Relaxed surfaces of Ti3ScCo3Pd9 (P-3m1)

Miller indices refer to the conventional cell with roughly a = 5.5 Å, c = 8.9 Å. A slab's termination, or an adsorbate's site, needn't be the most stable one. Unless it was free, the lattice is the bulk crystal's, which may come from another functional.

A (0001) slab (6 Co, 18 Pd, 2 Sc and 6 Ti atoms, net moment 7.4 μB), relaxed in r2SCAN with the first 15 atoms held:
32
Lattice="5.4564 0 0 -2.7282 4.7254 0 0 0 30.3992" pbc="T T F"
Pd 1.387 0.801 11.707
Pd 4.069 0.801 11.707
Pd 2.728 3.124 11.707
Sc 0 0 14.035
Pd 2.728 0 14.035
Pd -1.364 2.363 14.035
Pd 1.364 2.363 14.035
Pd 0 1.602 16.364
Ti 2.728 1.575 16.369
Pd -1.341 3.925 16.364
Pd 1.341 3.925 16.364
Ti 0 0 18.492
Co 2.728 0 18.492
Co -1.364 2.363 18.492
Co 1.364 2.363 18.492
Pd 0 1.571 7.47
Pd -1.368 3.94 7.47
Pd 1.368 3.94 7.47
Ti 2.728 1.575 7.667
Ti 0 0 9.573
Co -1.347 2.372 9.588
Co 1.347 2.372 9.588
Co 0 4.706 9.588
Ti 0 3.15 11.736
Pd 1.383 0.798 20.599
Pd 4.074 0.798 20.599
Pd 2.728 3.129 20.599
Ti 0 3.15 20.747
Sc 0 0 22.904
Pd -1.346 2.373 22.918
Pd 1.346 2.373 22.918
Pd 0 4.705 22.918

A (10-10) slab (9 Co, 27 Pd, 3 Sc and 9 Ti atoms, net moment 10.6 μB), relaxed in r2SCAN with the first 16 atoms held:
48
Lattice="5.4564 0 0 0 8.9139 0 0 0 28.302" pbc="T T F"
Ti 0 2.124 12.175
Pd 2.728 2.128 12.202
Co 1.364 0 12.963
Co 4.092 0 12.963
Pd 1.364 4.457 12.963
Pd 4.092 4.457 12.963
Pd 0 6.786 13.724
Ti 2.728 6.79 13.751
Pd 1.387 2.128 14.525
Pd 4.069 2.128 14.525
Ti 0 0 15.326
Co 2.728 0 15.326
Sc 0 4.457 15.326
Pd 2.728 4.457 15.326
Pd 1.387 6.786 16.127
Pd 4.069 6.786 16.127
Pd 0 1.994 7.518
Ti 2.728 1.978 7.672
Pd 1.37 4.395 8.144
Pd 4.087 4.395 8.144
Co 1.332 8.83 8.494
Co 4.125 8.83 8.494
Pd 2.728 6.718 8.849
Ti 0 6.679 9.061
Pd 1.334 2.139 9.839
Pd 4.123 2.139 9.839
Sc 2.728 4.482 10.492
Pd 0 4.468 10.565
Ti 2.728 8.886 10.615
Co 0 8.911 10.69
Pd 1.344 6.769 11.388
Pd 4.113 6.769 11.388
Pd 0 2.154 16.928
Ti 2.728 2.16 17.014
Co 1.387 0.04 17.599
Co 4.069 0.04 17.599
Pd 1.364 4.48 17.735
Pd 4.092 4.48 17.735
Pd 2.728 6.805 18.418
Ti 0 6.757 18.522
Pd 1.347 2.203 19.308
Pd 4.11 2.203 19.308
Co 0 0.013 19.684
Ti 2.728 0.063 19.74
Sc 2.728 4.577 20.088
Pd 0 4.603 20.151
Pd 1.336 6.993 20.816
Pd 4.121 6.993 20.816

A (10-11) slab (9 Co, 27 Pd, 3 Sc and 9 Ti atoms, net moment 10.7 μB), relaxed in r2SCAN with the first 16 atoms held:
48
Lattice="5.4564 0 0 2.7282 10.089 0 0 0 25.9514" pbc="T T F"
Pd 5.456 2.319 11.625
Ti 2.728 2.311 11.651
Co 1.364 4.556 11.95
Co 4.092 4.556 11.95
Sc 2.728 9.6 11.95
Pd 5.456 9.6 11.95
Ti 5.456 6.801 12.248
Pd 2.728 6.793 12.274
Pd 1.387 1.194 13.748
Pd 4.069 1.194 13.748
Co 2.728 3.449 14.037
Ti 5.456 3.449 14.037
Pd 4.092 8.494 14.037
Pd 6.821 8.494 14.037
Pd 4.069 5.705 14.326
Pd 6.844 5.705 14.326
Pd 2.728 4.539 7.425
Sc 2.728 1.7 7.725
Pd 5.456 1.814 7.7
Ti 5.456 4.642 7.683
Co 4.091 6.707 7.928
Co 6.822 6.707 7.928
Pd 5.456 9.017 8.052
Ti 2.728 8.995 8.19
Pd 1.35 3.372 9.549
Pd 4.107 3.372 9.549
Pd 1.366 0.617 9.787
Pd 4.09 0.617 9.787
Ti 2.728 5.645 9.842
Co 5.456 5.633 9.946
Pd 4.12 7.93 10.178
Pd 6.792 7.93 10.178
Ti 5.456 0.026 15.848
Pd 2.728 0.112 15.764
Co 1.381 2.403 16.07
Co 4.075 2.403 16.07
Pd 2.728 7.388 16.175
Sc 5.456 7.382 16.208
Pd 5.456 4.585 16.467
Ti 2.728 4.651 16.537
Ti 2.728 1.279 17.947
Co 5.456 1.328 17.885
Pd 4.056 9.136 17.959
Pd 6.857 9.136 17.959
Pd 4.078 6.234 18.229
Pd 6.834 6.234 18.229
Pd 1.375 3.425 18.485
Pd 4.081 3.425 18.485
